Relaxed structures from a DFT study of these cases:
- tetrakis(dimethylamido)hafnium adsorbed on a full inhibitor layer of (dimethylamino)dimethyl(octyl)silane (bound by SiMe2(nOct)(NMe2) → SiC12H28N* + ½ H2; 1.3 per nm²) on bare Cu(111)
- the reaction Hf(NMe2)4 → Hf(NMe2)3* + NMe2* (Hf(NMe2)4 = tetrakis(dimethylamido)hafnium) at a full inhibitor layer of (dimethylamino)dimethyl(octyl)silane (bound by SiMe2(nOct)(NMe2) → SiC12H28N* + ½ H2; 1.3 per nm²) on bare Cu(111)
- the reaction Hf(NMe2)4 → C8H23HfN4* + H* (by C-H scission; Hf(NMe2)4 = tetrakis(dimethylamido)hafnium) at a full inhibitor layer of (dimethylamino)dimethyl(octyl)silane (bound by SiMe2(nOct)(NMe2) → SiC12H28N* + ½ H2; 1.3 per nm²) on bare Cu(111)
- the reaction [C12H28NSi]* + Hf(NMe2)4 → NMe2* + [C12H28NSi]Hf(NMe2)3* (Hf(NMe2)4 = tetrakis(dimethylamido)hafnium) at a full inhibitor layer of (dimethylamino)dimethyl(octyl)silane (bound by SiMe2(nOct)(NMe2) → SiC12H28N* + ½ H2; 1.3 per nm²) on bare Cu(111)
- tetrakis(dimethylamido)hafnium adsorbed on a full inhibitor layer of (dimethylamino)dimethyl(octyl)silane (bound by SiMe2(nOct)(NMe2) → SiC12H28N* + ½ H2; 1.3 per nm²), less one molecule per cell, on bare Cu(111)
- the reaction Hf(NMe2)4 → C8H23HfN4* + H* (by C-H scission; Hf(NMe2)4 = tetrakis(dimethylamido)hafnium) at a full inhibitor layer of (dimethylamino)dimethyl(octyl)silane (bound by SiMe2(nOct)(NMe2) → SiC12H28N* + ½ H2; 1.3 per nm²), less one molecule per cell, on bare Cu(111)

They can include metastable forms and reference structures, such as a clean host or a free molecule. Learned potentials proposed many of the starting structures, and made any amorphous part.

A slab (C32Cu108H80HfN6Si2), relaxed in r2SCAN+rVV10 with the first 54 atoms held:
229
Lattice="13.0813 0 0 -6.5407 11.3288 0 0 0 30" pbc="T T F"
Cu 2.907 0 6
Cu 7.267 0 6
Cu 11.628 0 6
Cu 0.727 1.259 6
Cu 5.087 1.259 6
Cu 9.448 1.259 6
Cu -1.454 2.518 6
Cu 2.907 2.518 6
Cu 7.267 2.518 6
Cu 0.727 3.776 6
Cu 5.087 3.776 6
Cu 9.448 3.776 6
Cu -1.454 5.035 6
Cu 2.907 5.035 6
Cu 7.267 5.035 6
Cu -3.634 6.294 6
Cu 0.727 6.294 6
Cu 5.087 6.294 6
Cu -1.454 7.553 6
Cu 2.907 7.553 6
Cu 7.267 7.553 6
Cu -3.634 8.811 6
Cu 0.727 8.811 6
Cu 5.087 8.811 6
Cu -5.814 10.07 6
Cu -1.453 10.07 6
Cu 2.907 10.07 6
Cu 1.454 0 8.056
Cu 5.814 0 8.056
Cu 10.174 0 8.056
Cu -0.727 1.259 8.056
Cu 3.634 1.259 8.056
Cu 7.994 1.259 8.056
Cu 1.454 2.518 8.056
Cu 5.814 2.518 8.056
Cu 10.174 2.518 8.056
Cu -0.727 3.776 8.056
Cu 3.634 3.776 8.056
Cu 7.994 3.776 8.056
Cu -2.907 5.035 8.056
Cu 1.454 5.035 8.056
Cu 5.814 5.035 8.056
Cu -0.727 6.294 8.056
Cu 3.634 6.294 8.056
Cu 7.994 6.294 8.056
Cu -2.907 7.553 8.056
Cu 1.454 7.553 8.056
Cu 5.814 7.553 8.056
Cu -5.087 8.811 8.056
Cu -0.727 8.811 8.056
Cu 3.634 8.811 8.056
Cu -2.907 10.07 8.056
Cu 1.454 10.07 8.056
Cu 5.814 10.07 8.056
Cu 0.005 0.014 10.127
Cu 2.154 1.247 10.107
Cu 6.553 1.213 10.126
Cu 10.892 1.236 10.073
Cu 0.003 2.504 10.134
Cu 4.36 2.503 10.062
Cu 8.711 2.507 10.08
Cu 2.152 3.76 10.11
Cu 6.533 3.766 10.081
Cu 10.889 3.777 10.076
Cu 0.003 4.986 10.138
Cu 4.375 5.049 10.127
Cu 8.704 5.031 10.091
Cu -2.183 6.286 10.073
Cu 2.166 6.278 10.071
Cu 6.528 6.287 10.112
Cu 0 7.548 10.107
Cu 4.374 7.523 10.113
Cu 8.7 7.538 10.104
Cu -2.18 8.817 10.134
Cu 2.169 8.805 10.081
Cu 6.534 8.8 10.094
Cu -4.374 10.057 10.083
Cu -0.029 10.055 10.143
Cu 4.334 10.054 10.097
Cu -2.181 11.3 10.123
Cu 2.158 11.309 10.092
Cu 11.532 2.512 12.046
Cu 5.09 1.244 12.108
Cu 9.423 1.265 12.09
Cu 2.965 2.498 12.062
Cu 7.255 2.495 12.116
Cu 5.087 3.746 12.107
Cu 9.412 3.78 12.127
Cu -1.484 5.028 12.125
Cu 2.903 5.017 12.085
Cu 7.263 4.992 12.115
Cu 0.709 6.259 12.129
Cu 9.446 6.281 12.113
Cu -1.469 7.518 12.111
Cu 2.909 7.51 12.06
Cu -3.678 8.789 12.12
Cu 0.723 8.759 12.145
Cu 5.057 8.835 12.107
Cu 7.249 10.066 12.141
Cu -3.672 11.309 12.097
Cu 5.054 11.312 12.116
Cu 7.249 7.556 12.157
Cu 2.901 10.064 12.154
Cu 0.733 11.275 12.242
Cu 0.681 1.236 12.275
Cu 0.716 3.758 12.338
Cu 5.111 6.298 12.34
Cu -1.514 10.06 12.317
N 0.623 2.445 13.899
C 1.367 10.1 13.911
H 11.587 2.522 14.127
H 3.059 6.18 14.126
C 6.196 6.531 14.087
H 6.926 7.38 14.131
H 1.292 8.997 14.069
H 2.697 2.339 14.291
H 6.817 5.644 14.296
H 2.374 10.348 14.286
H 8.581 1.647 14.567
H 6.115 1.761 14.634
H 9.787 3.784 14.61
H 4.657 4.263 14.553
C -0.577 2.423 14.722
H -0.876 8.059 14.731
H -2.615 8.323 14.659
N -1.469 10.094 14.674
H 4.07 0.61 14.835
C 1.734 2.25 14.809
H 4.191 8.9 14.763
H -3.527 10.527 14.76
H 2.098 5.106 15.125
C -1.684 8.702 15.094
Si 0.14 10.715 15.147
H 7.452 3.824 15.152
C 2.766 5.969 15.169
C -2.583 10.908 15.169
H 1.695 1.257 15.29
H -0.658 1.479 15.285
C 6.654 1.241 15.438
H -0.578 3.254 15.448
C 8.072 1.81 15.531
H 2.224 6.841 15.545
H 1.712 2.996 15.627
C 4.488 4.324 15.638
H 8.986 5.952 15.617
H 6.152 9.999 15.648
C 9.529 3.866 15.675
H -2.379 5.659 15.741
Si 5.309 6.897 15.654
C 8.125 3.302 15.844
C 4.515 8.587 15.766
H 3.772 3.552 15.916
N 3.967 5.677 16.004
H 5.432 4.135 16.149
C 9.729 5.313 16.113
H 10.825 0.146 16.153
H 10.242 3.225 16.208
H -1.75 8.619 16.188
H 8.663 1.267 16.28
H -2.651 10.886 16.271
H 6.105 1.435 16.372
H 3.591 8.512 16.359
C 5.426 9.652 16.394
H -0.198 6.221 16.606
H 0.738 4.73 16.718
H 0.78 8.892 16.753
C 0.563 9.962 16.831
H 7.74 3.472 16.862
H 7.377 7.202 16.935
C 4.65 10.834 16.965
C 6.462 6.633 17.106
H 6.761 5.585 17.176
H 6.015 9.214 17.209
H 1.456 10.448 17.235
C 0.248 5.508 17.314
H -0.154 0.664 17.491
H -3.709 7.642 17.495
H 3.758 10.442 17.467
C 9.663 5.509 17.623
H -0.242 10.094 17.563
H 11.102 2.262 17.761
H -0.566 5.017 17.864
H -2.077 7.165 17.882
C 12.002 0.319 17.968
H 2.217 1.79 17.984
H 4.657 2.266 17.988
H 8.677 5.214 17.998
H -2.708 4.825 18.107
Hf 3.091 5.549 18.093
C -3.126 6.929 18.088
H 6.05 6.938 18.07
N 1.185 6.145 18.224
H 9.244 0.762 18.371
C 11.252 1.515 18.549
H 1.098 3.04 18.554
N 3.117 3.606 18.561
H 5.221 3.83 18.59
H 3.267 8.283 18.603
C 2.085 2.603 18.712
C 4.451 3.056 18.724
H 0.007 7.846 18.661
H 5.769 10.98 18.785
H 9.183 3.181 19.062
C 9.896 1.166 19.152
C 0.526 7.024 19.168
H 4.906 8.492 19.235
H 7.174 1.719 19.326
H 11.873 1.998 19.315
C 3.941 8.001 19.424
N 4.073 6.556 19.522
C -3.42 7.129 19.569
H 2.104 2.157 19.716
H 4.596 2.634 19.728
C 9.189 2.359 19.783
H -0.222 6.472 19.754
H 8.594 6.996 19.769
H 10.013 0.365 19.895
H 1.249 7.455 19.861
H -3.137 8.126 19.912
C 7.757 2.042 20.194
H -2.88 6.399 20.179
H 3.52 8.428 20.345
H 5.963 6.535 20.464
H 9.761 2.715 20.647
H 7.26 2.913 20.627
C 4.939 6.16 20.609
H 4.982 5.073 20.69
H 7.722 1.234 20.931
H 4.578 6.557 21.567

A slab (C20Cu108H52HfN5Si), relaxed in r2SCAN+rVV10 with the first 54 atoms held:
187
Lattice="13.0813 0 0 -6.5407 11.3288 0 0 0 27.5" pbc="T T F"
Cu 2.907 0 6
Cu 7.267 0 6
Cu 11.628 0 6
Cu 0.727 1.259 6
Cu 5.087 1.259 6
Cu 9.448 1.259 6
Cu -1.454 2.518 6
Cu 2.907 2.518 6
Cu 7.267 2.518 6
Cu 0.727 3.776 6
Cu 5.087 3.776 6
Cu 9.448 3.776 6
Cu -1.454 5.035 6
Cu 2.907 5.035 6
Cu 7.267 5.035 6
Cu -3.634 6.294 6
Cu 0.727 6.294 6
Cu 5.087 6.294 6
Cu -1.454 7.553 6
Cu 2.907 7.553 6
Cu 7.267 7.553 6
Cu -3.634 8.811 6
Cu 0.727 8.811 6
Cu 5.087 8.811 6
Cu -5.814 10.07 6
Cu -1.453 10.07 6
Cu 2.907 10.07 6
Cu 1.454 0 8.055
Cu 5.814 0 8.055
Cu 10.174 0 8.055
Cu -0.727 1.259 8.055
Cu 3.634 1.259 8.055
Cu 7.994 1.259 8.055
Cu 1.454 2.518 8.055
Cu 5.814 2.518 8.055
Cu 10.174 2.518 8.055
Cu -0.727 3.776 8.055
Cu 3.634 3.776 8.055
Cu 7.994 3.776 8.055
Cu -2.907 5.035 8.055
Cu 1.454 5.035 8.055
Cu 5.814 5.035 8.055
Cu -0.727 6.294 8.055
Cu 3.634 6.294 8.055
Cu 7.994 6.294 8.055
Cu -2.907 7.553 8.055
Cu 1.454 7.553 8.055
Cu 5.814 7.553 8.055
Cu -5.087 8.811 8.055
Cu -0.727 8.811 8.055
Cu 3.634 8.811 8.055
Cu -2.907 10.07 8.055
Cu 1.454 10.07 8.055
Cu 5.814 10.07 8.055
Cu 2.172 1.235 10.08
Cu 10.895 1.242 10.094
Cu 6.535 1.25 10.078
Cu -0.006 2.499 10.081
Cu 4.35 2.511 10.075
Cu 8.717 2.506 10.091
Cu 2.184 3.788 10.129
Cu 6.533 3.774 10.089
Cu 10.888 3.76 10.092
Cu -0.014 5.018 10.081
Cu 8.703 5.028 10.106
Cu -2.192 6.286 10.089
Cu 2.184 6.26 10.13
Cu 6.52 6.28 10.109
Cu -0.016 7.54 10.082
Cu 4.368 7.52 10.125
Cu 8.713 7.542 10.099
Cu -2.18 8.824 10.15
Cu 2.176 8.795 10.077
Cu 6.535 8.79 10.095
Cu -4.368 10.05 10.093
Cu -0.034 10.06 10.129
Cu 4.355 10.051 10.086
Cu -2.176 11.293 10.132
Cu 2.175 11.317 10.081
Cu 6.536 11.308 10.092
Cu 4.337 5.043 10.163
Cu 7.282 0.002 12.087
Cu 0.703 1.238 12.116
Cu 9.444 1.246 12.132
Cu 5.085 1.252 12.088
Cu 2.89 2.465 12.079
Cu 7.271 2.498 12.126
Cu 11.609 2.495 12.13
Cu 0.682 3.738 12.102
Cu 5.089 3.725 12.092
Cu 9.434 3.761 12.137
Cu -1.476 5.006 12.118
Cu 7.265 5.008 12.146
Cu 0.685 6.274 12.094
Cu 9.435 6.284 12.127
Cu -1.476 7.528 12.13
Cu 2.892 7.544 12.103
Cu 7.269 7.554 12.132
Cu 0.729 8.774 12.079
Cu 5.083 8.819 12.118
Cu 7.259 10.048 12.139
Cu 2.902 10.065 12.105
Cu -3.649 11.291 12.119
Cu 5.083 11.312 12.127
Cu -3.647 8.797 12.171
Cu 2.869 4.997 12.35
Cu 5.109 6.277 12.277
Cu -1.451 10.053 12.439
C 5.579 6.031 14.212
H 2.671 7.942 14.264
H 2.692 2.739 14.432
H 6.151 5.121 14.433
H 1.023 9.833 14.419
H 2.575 0.527 14.531
H -2.109 5.235 14.54
H 6.203 6.871 14.536
N -1.072 10.185 14.482
H 6.422 0.753 14.571
H 10.374 1.573 14.556
N 2.874 4.835 14.567
H 3.084 10.446 14.561
H 0.849 0.273 14.666
H 4.669 0.8 14.743
H 4.351 3.32 14.669
H 0.842 4.263 14.667
H 1.131 6.005 14.728
H 0.041 8.391 14.661
H 8.589 5.756 14.77
H 4.952 8.874 14.755
C 0.12 9.455 14.919
C 5.561 0.223 15.004
H 8.682 3.334 14.985
C 3.308 3.482 14.954
C 1.505 5.038 15.068
H -0.917 6.431 15.055
C 1.799 0.167 15.219
Si 4.028 6.066 15.206
N -2.903 7.074 15.214
C 3.179 7.735 15.224
Hf -2.776 9.112 15.228
C -1.91 6.036 15.278
H 5.391 11.23 15.264
H 8.097 7.337 15.361
C 8.853 6.555 15.481
C 4.162 8.866 15.523
C 10.476 1.423 15.643
N -4.475 10.142 15.621
C 3.519 10.242 15.555
C 11.039 0.028 15.887
H 8.378 1.009 15.868
H 11.201 2.177 15.976
H 3.201 3.317 16.035
H 2.384 7.722 15.982
H 0.261 9.551 16.004
H 5.678 0.215 16.097
H 1.76 0.852 16.084
H 6.523 2.806 16.105
C 8.666 3.123 16.064
H 1.461 4.997 16.167
H 6.691 9.445 16.197
C 9.125 1.692 16.287
H -1.881 5.557 16.271
H 2.683 10.239 16.263
H 9.395 3.806 16.516
H 7.008 4.457 16.493
H 8.768 6.144 16.5
H 4.664 8.676 16.48
C 7.28 3.408 16.618
C -5.407 9.668 16.624
H 4.829 11.257 16.929
C 4.338 5.645 17.015
H -5.029 8.763 17.108
H 4.82 4.676 17.153
H -1.039 7.474 17.217
N -2.137 9.272 17.178
H 9.169 1.478 17.364
H -5.552 10.423 17.411
H 5.001 6.397 17.451
H -3.052 11.129 17.549
H 3.412 5.651 17.598
H 7.222 3.173 17.685
C -1.339 8.289 17.877
C -2.446 10.378 18.059
H -0.42 8.733 18.294
H -1.532 10.874 18.426
H -1.889 7.847 18.724
H -3.001 10.042 18.95

A slab (C20Cu108H52HfN5Si), relaxed in r2SCAN+rVV10 with the first 54 atoms held:
187
Lattice="13.0813 0 0 -6.5407 11.3288 0 0 0 27.5" pbc="T T F"
Cu 2.907 0 6
Cu 7.267 0 6
Cu 11.628 0 6
Cu 0.727 1.259 6
Cu 5.087 1.259 6
Cu 9.448 1.259 6
Cu -1.454 2.518 6
Cu 2.907 2.518 6
Cu 7.267 2.518 6
Cu 0.727 3.776 6
Cu 5.087 3.776 6
Cu 9.448 3.776 6
Cu -1.454 5.035 6
Cu 2.907 5.035 6
Cu 7.267 5.035 6
Cu -3.634 6.294 6
Cu 0.727 6.294 6
Cu 5.087 6.294 6
Cu -1.454 7.553 6
Cu 2.907 7.553 6
Cu 7.267 7.553 6
Cu -3.634 8.811 6
Cu 0.727 8.811 6
Cu 5.087 8.811 6
Cu -5.814 10.07 6
Cu -1.453 10.07 6
Cu 2.907 10.07 6
Cu 1.454 0 8.055
Cu 5.814 0 8.055
Cu 10.174 0 8.055
Cu -0.727 1.259 8.055
Cu 3.634 1.259 8.055
Cu 7.994 1.259 8.055
Cu 1.454 2.518 8.055
Cu 5.814 2.518 8.055
Cu 10.174 2.518 8.055
Cu -0.727 3.776 8.055
Cu 3.634 3.776 8.055
Cu 7.994 3.776 8.055
Cu -2.907 5.035 8.055
Cu 1.454 5.035 8.055
Cu 5.814 5.035 8.055
Cu -0.727 6.294 8.055
Cu 3.634 6.294 8.055
Cu 7.994 6.294 8.055
Cu -2.907 7.553 8.055
Cu 1.454 7.553 8.055
Cu 5.814 7.553 8.055
Cu -5.087 8.811 8.055
Cu -0.727 8.811 8.055
Cu 3.634 8.811 8.055
Cu -2.907 10.07 8.055
Cu 1.454 10.07 8.055
Cu 5.814 10.07 8.055
Cu 2.169 1.239 10.076
Cu 6.537 1.25 10.078
Cu 10.895 1.251 10.093
Cu -0.004 2.509 10.086
Cu 4.348 2.504 10.07
Cu 8.719 2.509 10.09
Cu 2.189 3.79 10.13
Cu 6.542 3.776 10.087
Cu 10.891 3.765 10.09
Cu -0.007 5.021 10.086
Cu 4.347 5.042 10.146
Cu 8.705 5.031 10.116
Cu -2.188 6.287 10.091
Cu 2.188 6.261 10.13
Cu 6.533 6.283 10.095
Cu -0.016 7.537 10.092
Cu 4.362 7.526 10.111
Cu 8.708 7.539 10.109
Cu 2.169 8.799 10.079
Cu 6.537 8.788 10.096
Cu -4.366 10.048 10.087
Cu -0.036 10.057 10.135
Cu 4.353 10.06 10.081
Cu -2.178 11.291 10.126
Cu 2.171 11.321 10.083
Cu 6.534 11.317 10.089
Cu -2.18 8.821 10.152
Cu 5.092 1.241 12.081
Cu 0.708 1.251 12.121
Cu 9.445 1.25 12.13
Cu 2.888 2.466 12.086
Cu 7.275 2.495 12.128
Cu 11.616 2.503 12.133
Cu 5.098 3.711 12.065
Cu 0.712 3.751 12.123
Cu 9.44 3.764 12.138
Cu -1.457 5.001 12.112
Cu 0.712 6.269 12.108
Cu 9.451 6.281 12.134
Cu -1.476 7.527 12.147
Cu 2.892 7.546 12.103
Cu 0.723 8.769 12.099
Cu 5.07 8.837 12.097
Cu 2.893 10.066 12.102
Cu 7.251 10.059 12.117
Cu -3.67 11.303 12.099
Cu 0.733 11.325 12.095
Cu 5.078 11.327 12.123
Cu 7.257 5.012 12.163
Cu 5.119 6.298 12.206
Cu 7.265 7.548 12.162
Cu -3.663 8.789 12.17
Cu 2.928 5.001 12.346
Cu -1.483 10.037 12.423
C 5.95 6.21 14.046
H 6.579 5.346 14.317
H 6.524 7.101 14.348
H 2.807 7.848 14.334
H -0.979 5.455 14.449
H 5.313 1.049 14.481
H 3.253 2.737 14.488
H 4.886 3.422 14.538
N -1.298 10.256 14.47
H 2.832 10.296 14.505
N 3.315 4.846 14.588
H 0.504 9.148 14.609
H 4.97 9.112 14.589
H 0.717 10.901 14.564
H -4.85 11.215 14.608
H 3.704 0.369 14.72
H 9.096 1.406 14.731
H 9.748 4.949 14.749
H 6.747 10.298 14.748
H 1.352 4.126 14.841
H 11.36 0.38 14.899
C 3.869 3.528 14.934
H 1.508 5.884 14.889
C 0.073 10.096 14.949
C 4.761 0.224 14.961
H -0.342 6.996 15.019
Si 4.439 6.152 15.129
C 1.978 4.952 15.195
C -1.096 6.229 15.233
N -2.421 6.79 15.226
C 3.439 7.73 15.232
Hf -2.72 8.812 15.233
C -5.4 10.545 15.273
H 8.654 6.172 15.395
C 4.258 9.007 15.423
C 9.665 5.77 15.481
C 3.368 10.236 15.468
N -4.629 9.37 15.588
C 10.617 0.235 15.695
C 9.651 1.42 15.683
H 7.035 2.291 15.737
H 10.213 2.361 15.678
H 4.9 0.307 16.048
H 3.897 3.372 16.022
H 0.102 10.132 16.048
H 2.736 7.622 16.07
H -0.85 5.758 16.199
H 6.912 8.041 16.204
H 2.6 10.075 16.233
H -5.673 11.104 16.183
H 2.021 4.909 16.294
H 4.859 8.948 16.338
H 9.785 5.331 16.485
H 11.172 0.209 16.642
C 7.802 8.548 16.594
C 7.533 2.438 16.704
H 7.949 3.453 16.678
C 8.658 1.419 16.839
H 8.196 0.43 16.93
H 5.769 5.009 16.918
C 4.971 5.753 16.891
H 8.483 7.779 16.974
H -0.532 7.795 17.198
N -2.125 9.178 17.171
H 5.36 6.661 17.361
H 4.148 5.395 17.516
H 7.491 9.156 17.456
H -3.543 10.682 17.559
H 5.685 2.991 17.739
H 9.193 1.587 17.783
C 6.526 2.304 17.839
H 6.122 1.289 17.871
C -1.077 8.461 17.867
C -2.756 10.123 18.068
H -0.342 9.153 18.311
H -2.029 10.85 18.466
H -1.478 7.851 18.692
H 6.998 2.496 18.806
H -3.204 9.619 18.939

A slab (C20Cu108H52HfN5Si), relaxed in r2SCAN+rVV10 with the first 54 atoms held:
187
Lattice="13.0813 0 0 -6.5407 11.3288 0 0 0 27.5" pbc="T T F"
Cu 2.907 0 6
Cu 7.267 0 6
Cu 11.628 0 6
Cu 0.727 1.259 6
Cu 5.087 1.259 6
Cu 9.448 1.259 6
Cu -1.454 2.518 6
Cu 2.907 2.518 6
Cu 7.267 2.518 6
Cu 0.727 3.776 6
Cu 5.087 3.776 6
Cu 9.448 3.776 6
Cu -1.454 5.035 6
Cu 2.907 5.035 6
Cu 7.267 5.035 6
Cu -3.634 6.294 6
Cu 0.727 6.294 6
Cu 5.087 6.294 6
Cu -1.454 7.553 6
Cu 2.907 7.553 6
Cu 7.267 7.553 6
Cu -3.634 8.811 6
Cu 0.727 8.811 6
Cu 5.087 8.811 6
Cu -5.814 10.07 6
Cu -1.453 10.07 6
Cu 2.907 10.07 6
Cu 1.454 0 8.055
Cu 5.814 0 8.055
Cu 10.174 0 8.055
Cu -0.727 1.259 8.055
Cu 3.634 1.259 8.055
Cu 7.994 1.259 8.055
Cu 1.454 2.518 8.055
Cu 5.814 2.518 8.055
Cu 10.174 2.518 8.055
Cu -0.727 3.776 8.055
Cu 3.634 3.776 8.055
Cu 7.994 3.776 8.055
Cu -2.907 5.035 8.055
Cu 1.454 5.035 8.055
Cu 5.814 5.035 8.055
Cu -0.727 6.294 8.055
Cu 3.634 6.294 8.055
Cu 7.994 6.294 8.055
Cu -2.907 7.553 8.055
Cu 1.454 7.553 8.055
Cu 5.814 7.553 8.055
Cu -5.087 8.811 8.055
Cu -0.727 8.811 8.055
Cu 3.634 8.811 8.055
Cu -2.907 10.07 8.055
Cu 1.454 10.07 8.055
Cu 5.814 10.07 8.055
Cu 2.172 1.241 10.081
Cu 6.545 1.227 10.098
Cu 10.898 1.241 10.086
Cu -0.004 2.503 10.08
Cu 4.351 2.521 10.073
Cu 8.715 2.504 10.085
Cu 2.184 3.79 10.126
Cu 6.532 3.774 10.086
Cu 10.889 3.76 10.086
Cu -0.011 5.037 10.093
Cu 8.706 5.035 10.111
Cu -2.177 6.296 10.107
Cu 2.174 6.26 10.15
Cu 6.518 6.276 10.107
Cu 4.372 7.518 10.12
Cu 8.719 7.543 10.092
Cu -0.008 7.555 10.08
Cu -2.167 8.812 10.147
Cu 2.158 8.789 10.101
Cu 6.538 8.794 10.087
Cu -0.031 10.047 10.14
Cu -4.367 10.055 10.083
Cu 4.358 10.051 10.077
Cu -2.18 11.301 10.124
Cu 2.165 11.315 10.089
Cu 6.539 11.316 10.086
Cu 4.335 5.046 10.16
Cu 0.705 1.243 12.131
Cu 9.453 1.247 12.106
Cu 5.071 1.289 12.071
Cu 2.88 2.471 12.083
Cu 7.273 2.488 12.109
Cu 11.616 2.491 12.122
Cu 0.683 3.745 12.097
Cu 5.092 3.74 12.094
Cu 9.434 3.759 12.127
Cu -1.483 4.98 12.109
Cu 7.273 5.008 12.145
Cu 0.677 6.289 12.138
Cu 9.443 6.299 12.143
Cu 2.927 7.529 12.1
Cu 7.274 7.555 12.107
Cu -3.647 8.801 12.143
Cu 5.098 8.809 12.108
Cu 2.942 10.05 12.085
Cu 7.258 10.056 12.122
Cu -3.685 11.313 12.13
Cu 5.092 11.312 12.114
Cu -1.483 7.537 12.207
Cu 0.73 8.787 12.198
Cu 0.748 11.271 12.169
Cu 5.121 6.261 12.292
Cu -1.537 10.096 12.336
Cu 2.865 4.986 12.354
H -0.072 7.491 13.15
C 0.339 10.36 14.009
C 5.572 5.898 14.223
H 5.54 1.213 14.273
H 2.689 7.828 14.251
H 0.805 9.411 14.294
N -1.043 10.417 14.332
H 9.841 1.328 14.406
H 2.664 2.643 14.437
H 6.119 4.966 14.423
H 0.922 11.181 14.447
H -2.104 4.884 14.494
H 7.62 9.219 14.509
H 3.011 10.253 14.469
N 2.858 4.748 14.58
H 8.512 5.589 14.615
H 6.222 6.71 14.567
H 4.324 3.221 14.674
H 0.818 4.206 14.659
H 4.966 8.783 14.665
H 1.134 5.942 14.778
C 5.129 0.389 14.89
H 4.046 0.5 14.928
H 5.243 11.26 14.916
H 7.9 2.689 14.97
C 3.282 3.388 14.958
Hf -2.405 8.806 14.974
C 1.493 4.959 15.083
N -2.871 6.783 15.055
H -5.622 10.86 15.122
C -1.955 5.69 15.241
H -0.926 6.037 15.152
Si 4.024 5.963 15.219
H 8.161 7.219 15.198
C 3.209 7.645 15.21
C 8.847 6.378 15.311
C 10.249 1.326 15.434
C -5.313 9.84 15.4
H 10.97 2.152 15.451
C 4.197 8.786 15.454
C 3.505 10.137 15.451
C 10.965 0.001 15.646
H 9.073 3.684 15.792
H 5.545 0.504 15.901
N -3.94 9.807 15.851
C 8.352 2.878 15.955
H 3.175 3.222 16.039
H 2.421 7.667 15.974
H 1.446 4.882 16.18
H -2.081 5.228 16.235
H 7.08 9.484 16.182
H 2.707 10.131 16.2
H 8.731 5.981 16.334
C 9.111 1.635 16.396
H 4.728 8.639 16.403
H 0.341 10.06 16.359
H 8.415 0.79 16.461
H 6.803 4.252 16.586
N -1.207 8.656 16.647
H 4.889 11.295 16.641
H 2.475 0.329 16.863
C 7.286 3.337 16.934
C 4.3 5.569 17.039
H 6.51 2.577 17.065
C -0.098 9.442 17.138
C -3.797 10.606 17.053
H 4.716 4.577 17.217
H 9.508 1.781 17.409
H -2.772 10.577 17.423
H 5 6.293 17.464
H -2.562 7.244 17.453
H 0.7 8.793 17.535
H 3.366 5.652 17.603
C -1.676 7.811 17.738
H 7.715 3.542 17.919
H -4.463 10.246 17.851
H -0.4 10.101 17.97
H -0.898 7.1 18.055
H -1.935 8.418 18.62
